Relaxed structures: Cmcm CsCuO(100) on R3m CsGeI3(11-20)

3 cells of CsCuO(100) on 3 of CsGeI3(11-20), with [010] along [2-201]; the film is strained by +1.3% and −0.5% in the plane and −0.1% along its normal. The learned potential PET-MAD placed the film on the substrate, for up to three pairs of terminations. DFT then relaxed up to 6 Å on each side of the interface, with the rest of the substrate held and the rest of the film rigid, and the same atoms of each slab alone.

The interface (66 Cs, 48 Cu, 18 Ge, 54 I and 48 O atoms), relaxed in r2SCAN+rVV10:
234
Lattice="-5.7222 8.5009 0 -12.1437 -8.5009 0 0 0 61.44" pbc="T T F"
I -8.971 -5.702 6.57
I -8.738 2.799 6.57
I -2.783 2.799 6.57
I -11.967 0.033 8.246
I -6.011 0.033 8.246
I -0.056 0.033 8.246
Ge -14.682 0.594 8.161
Ge -8.727 0.594 8.161
Ge -2.771 0.594 8.161
Cs -11.981 -4.284 8.725
Cs -11.748 4.217 8.725
Cs -5.792 4.217 8.725
I -14.954 -2.192 10.476
I -8.998 -2.192 10.476
I -14.83 1.965 10.541
I -8.875 1.965 10.541
I -2.919 1.965 10.541
I -8.765 6.309 10.476
I -12.08 -4.286 12.582
I -6.125 -4.286 12.582
Ge -14.822 -4 12.582
Ge -8.867 -4 12.582
Cs -11.912 -0.002 12.582
Cs -5.957 -0.002 12.582
Cs -0.002 -0.002 12.582
I -5.892 4.215 12.582
Ge -8.634 4.501 12.582
I -14.973 -2.18 14.648
I -9.018 -2.18 14.648
I -8.785 6.321 14.648
I -14.856 2.07 14.686
I -8.901 2.07 14.686
I -2.946 2.07 14.686
Cs -12.029 -4.253 16.752
Cs -6.074 -4.253 16.752
I -11.963 -0.036 16.752
I -6.008 -0.036 16.752
I -0.053 -0.036 16.752
Ge -14.706 0.25 16.752
Ge -8.751 0.25 16.752
Ge -2.795 0.25 16.752
Cs -5.841 4.248 16.752
I -14.856 2.07 18.817
I -8.901 2.07 18.817
I -2.946 2.07 18.817
I -14.973 -2.18 18.855
I -9.018 -2.18 18.855
I -8.785 6.321 18.855
I -12.08 -4.286 20.921
I -6.125 -4.286 20.921
Ge -14.822 -4 20.921
Ge -8.867 -4 20.921
Cs -11.912 -0.002 20.921
Cs -5.957 -0.002 20.921
Cs -0.002 -0.002 20.921
I -5.892 4.215 20.921
Ge -8.634 4.501 20.921
I -14.973 -2.18 22.987
I -9.018 -2.18 22.987
I -14.856 2.07 23.025
I -8.901 2.07 23.025
I -2.946 2.07 23.025
I -8.785 6.321 22.987
Cs -12.029 -4.253 25.091
Cs -6.074 -4.253 25.091
I -11.963 -0.036 25.091
I -6.008 -0.036 25.091
I -0.053 -0.036 25.091
Ge -14.706 0.25 25.091
Ge -8.751 0.25 25.091
Ge -2.795 0.25 25.091
Cs -5.841 4.248 25.091
I -14.889 -2.374 27.111
I -9.107 -2.32 27.191
I -14.783 2.107 27.219
I -2.98 2.093 27.177
I -8.815 2.169 27.158
I -8.757 6.297 27.536
Cs -6.132 -0.074 28.845
Cs -17.681 0.114 28.809
Cs -11.727 0.324 28.998
Ge -8.915 -3.936 29.383
Ge -14.886 -3.554 29.578
I -6.168 -4.108 29.665
I -12.225 -4.493 29.904
I -5.973 4.9 30.095
Ge -8.575 5.66 30.202
I -14.632 -1.21 30.887
I -2.896 -0.085 30.984
I -9.21 -1.77 31.125
Cs -4.271 2.973 33.619
Cs -12.236 -7.495 33.683
Cs -8.171 -4.667 33.669
Cs -12.321 -2.741 33.673
Cs -4.289 -1.892 33.934
O -11.383 0.154 33.938
Cu -13.155 0.527 33.925
Cu -11.125 1.941 33.909
O -7.335 3.028 33.877
Cu -9.111 3.388 33.85
O -10.885 3.734 33.923
Cu -7.112 4.827 33.879
Cu -15.189 -0.898 34.034
Cs -8.234 0.19 34.013
O -14.926 0.898 33.95
Cu -5.086 6.216 34
O -6.852 6.612 33.952
O -15.47 -2.694 34.068
O -12.557 -6.922 36.697
Cu -12.281 -5.13 36.708
O -8.468 -4.1 36.693
Cu -10.242 -3.725 36.709
O -12.01 -3.339 36.726
Cu -4.21 0.564 36.741
Cu -2.182 1.971 36.679
O -3.955 2.355 36.662
Cu -8.229 -2.305 36.769
O -4.453 -1.233 36.832
Cs -11.136 -0.374 36.837
Cs -15.172 1.409 36.826
Cs -6.982 2.621 36.824
Cs -11.142 4.187 36.841
Cs -7.056 7.123 36.838
Cs -15.105 -3.176 36.86
Cu -6.225 -0.864 36.86
O -7.999 -0.505 36.857
Cs -12.261 -7.364 39.799
Cs -8.213 -4.531 39.799
Cs -12.314 -2.883 39.799
O -15.398 -2.68 39.801
Cs -4.165 -1.697 39.799
Cu -15.14 -0.874 39.797
Cs -8.267 -0.049 39.799
O -11.35 0.153 39.801
Cu -13.123 0.553 39.798
O -14.896 0.937 39.798
Cu -11.092 1.96 39.797
Cs -4.219 2.784 39.799
O -7.302 2.987 39.801
Cu -9.075 3.387 39.798
O -10.848 3.771 39.798
Cu -7.044 4.794 39.797
Cu -5.027 6.221 39.798
O -6.8 6.604 39.798
O -12.537 -6.931 42.803
Cu -12.279 -5.124 42.799
O -8.489 -4.097 42.803
Cu -10.261 -3.697 42.8
O -12.035 -3.313 42.8
Cs -15.122 -3.114 42.801
Cu -8.231 -2.291 42.799
O -4.441 -1.264 42.803
Cu -6.214 -0.863 42.8
O -7.987 -0.48 42.8
Cs -11.074 -0.28 42.801
Cu -4.183 0.543 42.799
Cs -15.176 1.368 42.8
Cu -2.166 1.97 42.8
O -3.939 2.354 42.8
Cs -7.026 2.553 42.801
Cs -11.128 4.201 42.8
Cs -7.08 7.035 42.8
Cs -12.261 -7.364 45.802
Cs -8.213 -4.531 45.802
Cs -12.314 -2.883 45.802
O -15.398 -2.68 45.804
Cs -4.165 -1.697 45.802
Cu -15.14 -0.874 45.8
Cs -8.267 -0.049 45.802
O -11.35 0.153 45.804
Cu -13.123 0.553 45.801
O -14.896 0.937 45.802
Cu -11.092 1.96 45.8
Cs -4.219 2.784 45.802
O -7.302 2.987 45.804
Cu -9.075 3.387 45.801
O -10.848 3.771 45.802
Cu -7.044 4.794 45.8
Cu -5.027 6.221 45.801
O -6.8 6.604 45.802
O -12.537 -6.931 48.806
Cu -12.279 -5.124 48.802
O -8.489 -4.097 48.806
Cu -10.261 -3.697 48.803
O -12.035 -3.313 48.803
Cs -15.122 -3.114 48.804
Cu -8.231 -2.291 48.802
O -4.441 -1.264 48.806
Cu -6.214 -0.863 48.803
O -7.987 -0.48 48.803
Cs -11.074 -0.28 48.804
Cu -4.183 0.543 48.802
Cs -15.176 1.368 48.804
Cu -2.166 1.97 48.803
O -3.939 2.354 48.803
Cs -7.026 2.553 48.804
Cs -11.128 4.201 48.804
Cs -7.08 7.035 48.804
Cs -12.309 -2.814 51.748
Cs -8.262 0.02 51.748
Cs -4.214 2.854 51.748
Cs -12.269 -7.406 51.756
Cs -8.221 -4.572 51.756
Cs -4.173 -1.739 51.756
O -15.403 -2.664 51.899
Cu -15.148 -0.865 51.898
O -11.355 0.17 51.899
Cu -13.13 0.56 51.893
O -14.906 0.937 51.904
Cu -11.1 1.969 51.898
O -7.307 3.004 51.899
Cu -9.082 3.394 51.893
O -10.858 3.771 51.904
Cu -7.052 4.803 51.898
Cu -5.034 6.227 51.893
O -6.81 6.604 51.904
O -12.549 -6.912 54.673
Cu -12.296 -5.111 54.672
O -8.501 -4.078 54.673
Cu -10.278 -3.685 54.683
O -12.056 -3.306 54.667
Cu -8.248 -2.277 54.672
O -4.453 -1.244 54.673
Cu -6.23 -0.851 54.683
O -8.008 -0.473 54.667
Cu -4.2 0.557 54.672
Cu -2.182 1.982 54.683
O -3.96 2.361 54.667
Cs -15.053 -3.279 54.822
Cs -11.005 -0.445 54.822
Cs -15.253 1.573 54.83
Cs -6.957 2.388 54.822
Cs -11.205 4.406 54.83
Cs -7.157 7.24 54.83

The strained slab of Cmcm CsCuO(100) alone (48 Cs, 48 Cu and 48 O atoms), relaxed in r2SCAN+rVV10:
144
Lattice="-5.7222 8.5009 0 -12.1437 -8.5009 0 0 0 34.56" pbc="T T F"
Cs -12.178 -7.552 6.788
Cs -8.131 -4.723 6.783
Cs -12.382 -2.709 6.782
Cs -4.085 -1.887 6.785
Cs -8.332 0.126 6.782
Cs -4.288 2.96 6.778
O -15.39 -2.686 6.93
Cu -15.145 -0.882 6.935
O -11.34 0.147 6.932
Cu -13.118 0.532 6.924
O -14.896 0.921 6.934
Cu -11.096 1.951 6.935
O -7.293 2.983 6.931
Cu -9.071 3.368 6.921
O -10.849 3.754 6.932
Cu -7.049 4.787 6.935
Cu -5.024 6.202 6.922
O -6.802 6.591 6.933
O -12.533 -6.937 9.709
Cu -12.284 -5.14 9.7
O -8.485 -4.105 9.704
Cu -10.257 -3.727 9.702
O -12.03 -3.344 9.697
Cu -8.236 -2.307 9.697
O -4.437 -1.27 9.706
Cu -6.21 -0.894 9.703
O -7.982 -0.512 9.696
Cu -4.189 0.527 9.696
Cu -2.163 1.942 9.702
O -3.935 2.323 9.692
Cs -15.144 -3.174 9.822
Cs -11.095 -0.341 9.824
Cs -15.143 1.392 9.827
Cs -7.048 2.493 9.823
Cs -11.094 4.225 9.825
Cs -7.045 7.061 9.826
Cs -12.246 -7.394 12.781
Cs -8.198 -4.561 12.781
Cs -12.3 -2.913 12.78
O -15.384 -2.71 12.783
Cs -4.151 -1.727 12.781
Cu -15.126 -0.903 12.779
Cs -8.252 -0.079 12.78
O -11.336 0.123 12.783
Cu -13.108 0.524 12.78
O -14.881 0.907 12.78
Cu -11.078 1.93 12.779
Cs -4.204 2.755 12.78
O -7.288 2.957 12.783
Cu -9.06 3.357 12.78
O -10.833 3.741 12.78
Cu -7.03 4.764 12.779
Cu -5.012 6.191 12.78
O -6.785 6.575 12.78
O -12.522 -6.961 15.784
Cu -12.264 -5.154 15.781
O -8.474 -4.127 15.784
Cu -10.247 -3.727 15.781
O -12.02 -3.343 15.782
Cs -15.107 -3.144 15.782
Cu -8.217 -2.32 15.781
O -4.427 -1.293 15.784
Cu -6.199 -0.893 15.781
O -7.972 -0.509 15.782
Cs -11.059 -0.31 15.782
Cu -4.169 0.513 15.781
Cs -15.161 1.338 15.782
Cu -2.151 1.94 15.781
O -3.924 2.324 15.782
Cs -7.012 2.523 15.782
Cs -11.113 4.171 15.782
Cs -7.065 7.005 15.782
Cs -12.246 -7.394 18.784
Cs -8.198 -4.561 18.784
Cs -12.3 -2.913 18.784
O -15.384 -2.71 18.786
Cs -4.151 -1.727 18.784
Cu -15.126 -0.903 18.782
Cs -8.252 -0.079 18.784
O -11.336 0.123 18.786
Cu -13.108 0.524 18.783
O -14.881 0.907 18.783
Cu -11.078 1.93 18.782
Cs -4.204 2.755 18.784
O -7.288 2.957 18.786
Cu -9.06 3.357 18.783
O -10.833 3.741 18.783
Cu -7.03 4.764 18.782
Cu -5.012 6.191 18.783
O -6.785 6.575 18.783
O -12.522 -6.961 21.788
Cu -12.264 -5.154 21.784
O -8.474 -4.127 21.788
Cu -10.247 -3.727 21.785
O -12.02 -3.343 21.785
Cs -15.107 -3.144 21.786
Cu -8.217 -2.32 21.784
O -4.427 -1.293 21.788
Cu -6.199 -0.893 21.785
O -7.972 -0.509 21.785
Cs -11.059 -0.31 21.786
Cu -4.169 0.513 21.784
Cs -15.161 1.338 21.785
Cu -2.151 1.94 21.785
O -3.924 2.324 21.785
Cs -7.012 2.523 21.786
Cs -11.113 4.171 21.785
Cs -7.065 7.005 21.785
Cs -12.254 -7.436 24.738
Cs -8.206 -4.602 24.738
Cs -12.295 -2.843 24.73
Cs -4.159 -1.769 24.738
Cs -8.247 -0.01 24.73
Cs -4.199 2.824 24.73
O -15.388 -2.693 24.88
Cu -15.133 -0.894 24.879
O -11.34 0.14 24.88
Cu -13.115 0.53 24.874
O -14.891 0.907 24.886
Cu -11.085 1.939 24.879
O -7.292 2.974 24.88
Cu -9.067 3.364 24.874
O -10.843 3.741 24.886
Cu -7.038 4.773 24.879
Cu -5.019 6.197 24.874
O -6.795 6.575 24.886
O -12.041 -3.336 27.649
O -7.994 -0.503 27.649
O -3.946 2.331 27.649
O -12.534 -6.941 27.655
Cu -12.281 -5.141 27.654
O -8.486 -4.108 27.655
Cu -10.264 -3.715 27.664
Cu -8.233 -2.307 27.654
O -4.438 -1.274 27.655
Cu -6.216 -0.881 27.664
Cu -4.185 0.527 27.654
Cu -2.168 1.952 27.664
Cs -15.039 -3.308 27.804
Cs -10.991 -0.475 27.804
Cs -15.238 1.543 27.811
Cs -6.943 2.359 27.804
Cs -11.191 4.376 27.811
Cs -7.143 7.21 27.811
